Relaxed point defects in CoIr3 (I4/mmm)

Each is one defect in a periodic cell, named by the atoms that it adds and removes. Nearby atoms may have rearranged, and its site needn't be the most stable one. Unless it was free, the lattice is the bulk crystal's, which may come from another functional.

Ti in place of one Co atom (Co15Ir48Ti, net moment 38 μB), relaxed in r2SCAN:
64
Lattice="0 7.6085 7.4943 7.6085 0 7.4943 15.2169 15.2169 14.9886" pbc="T T T"
Ti 0 0 0
Ir 3.804 0 3.747
Ir 0 3.804 3.747
Ir 3.804 3.804 3.747
Co 1.904 1.904 3.751
Ir 3.806 1.901 5.621
Ir 1.901 3.806 5.621
Ir 5.711 1.898 7.494
Co 3.804 3.804 7.494
Co 7.608 3.799 7.494
Ir 1.898 5.711 7.494
Ir 5.705 5.705 7.494
Co 3.799 7.608 7.494
Co 7.608 7.608 7.494
Ir 5.707 3.802 9.368
Ir 9.51 3.802 9.368
Ir 3.802 5.707 9.368
Ir 7.608 5.706 9.367
Ir 5.706 7.608 9.367
Ir 3.802 9.51 9.368
Co 5.705 5.705 11.237
Co 9.512 5.705 11.237
Ir 7.608 7.608 11.234
Ir 11.413 7.608 11.241
Co 5.705 9.512 11.237
Co 9.512 9.512 11.237
Ir 7.608 11.413 11.241
Ir 11.413 11.413 11.241
Ir 7.608 5.701 13.094
Ir 11.411 5.707 13.115
Ir 5.701 7.608 13.094
Ir 9.516 7.608 13.094
Ir 13.314 7.608 13.116
Ir 7.608 9.516 13.094
Ir 11.411 9.51 13.115
Ir 5.707 11.411 13.115
Ir 9.51 11.411 13.115
Ir 7.608 13.314 13.116
Ir 9.506 9.506 14.989
Ir 13.313 9.512 14.989
Co 11.413 11.413 14.989
Co 15.217 11.418 14.989
Ir 9.512 13.313 14.989
Ir 13.319 13.319 14.989
Co 11.418 15.217 14.989
Ir 15.217 9.511 16.861
Ir 13.316 11.415 16.862
Ir 17.118 11.415 16.862
Ir 11.415 13.316 16.862
Ir 15.217 13.309 16.883
Ir 9.511 15.217 16.861
Ir 13.309 15.217 16.883
Ir 17.125 15.217 16.883
Ir 11.415 17.118 16.862
Ir 15.217 17.125 16.883
Co 13.313 13.313 18.74
Co 17.121 13.313 18.74
Ir 15.217 15.217 18.743
Co 13.313 17.121 18.74
Ir 19.023 13.316 20.609
Ir 17.12 15.217 20.611
Ir 15.217 17.12 20.611
Ir 13.316 19.023 20.609
Ir 17.121 17.121 22.483

Ti in place of one Ir atom (Co16Ir47Ti, net moment 41 μB), relaxed in r2SCAN:
64
Lattice="0 7.6085 7.4943 7.6085 0 7.4943 15.2169 15.2169 14.9886" pbc="T T T"
Co 1.93 1.928 3.749
Ir 0.004 3.8 3.748
Ir 3.807 1.903 5.621
Ir 1.905 3.806 5.621
Co 3.808 3.807 7.496
Ir 5.711 5.709 7.489
Co 3.808 7.611 7.496
Ir 5.711 3.806 9.37
Ir 9.513 3.806 9.37
Ir 3.808 5.71 9.37
Ir 7.612 5.709 9.362
Ir 5.711 7.611 9.362
Ir 3.807 9.512 9.37
Co 5.712 5.71 11.243
Co 9.512 5.71 11.243
Ir 7.613 7.611 11.243
Co 5.712 9.511 11.243
Co 9.513 9.511 11.243
Ir 11.417 5.71 13.116
Ir 9.514 7.611 13.123
Ir 7.612 9.512 13.123
Ir 11.417 9.512 13.116
Ir 5.711 11.415 13.115
Ir 9.513 11.415 13.116
Ir 9.514 9.512 14.996
Ir 13.319 9.512 14.984
Co 7.612 11.415 14.99
Co 11.417 11.415 14.99
Ir 9.514 13.318 14.984
Ir 13.32 13.318 14.996
Co 15.221 15.219 15.01
Ir 15.221 9.512 16.857
Ir 13.32 11.415 16.865
Ir 17.122 11.415 16.864
Ir 11.417 13.318 16.864
Ir 15.22 13.313 16.876
Ir 9.514 15.219 16.857
Ir 13.315 15.219 16.876
Ir 17.127 15.219 16.876
Ir 11.417 17.12 16.864
Ir 15.221 17.125 16.876
Ir 11.416 11.415 18.737
Ir 15.221 11.421 18.737
Co 13.294 13.292 18.737
Co 17.146 13.294 18.737
Ir 11.423 15.219 18.737
Ti 15.223 15.22 18.737
Ir 19.018 15.219 18.737
Co 13.295 17.146 18.737
Ir 15.22 13.313 20.598
Ir 19.025 13.318 20.61
Ir 13.315 15.219 20.598
Ir 17.127 15.219 20.598
Ir 20.928 15.219 20.618
Ir 15.221 17.125 20.598
Ir 13.32 19.023 20.61
Ir 15.221 20.926 20.618
Co 15.221 15.219 22.464
Co 19.025 15.219 22.484
Ir 17.122 17.121 22.478
Ir 20.928 17.12 22.491
Co 15.221 19.024 22.484
Ir 17.122 20.926 22.491
Ir 19.025 19.023 26.231
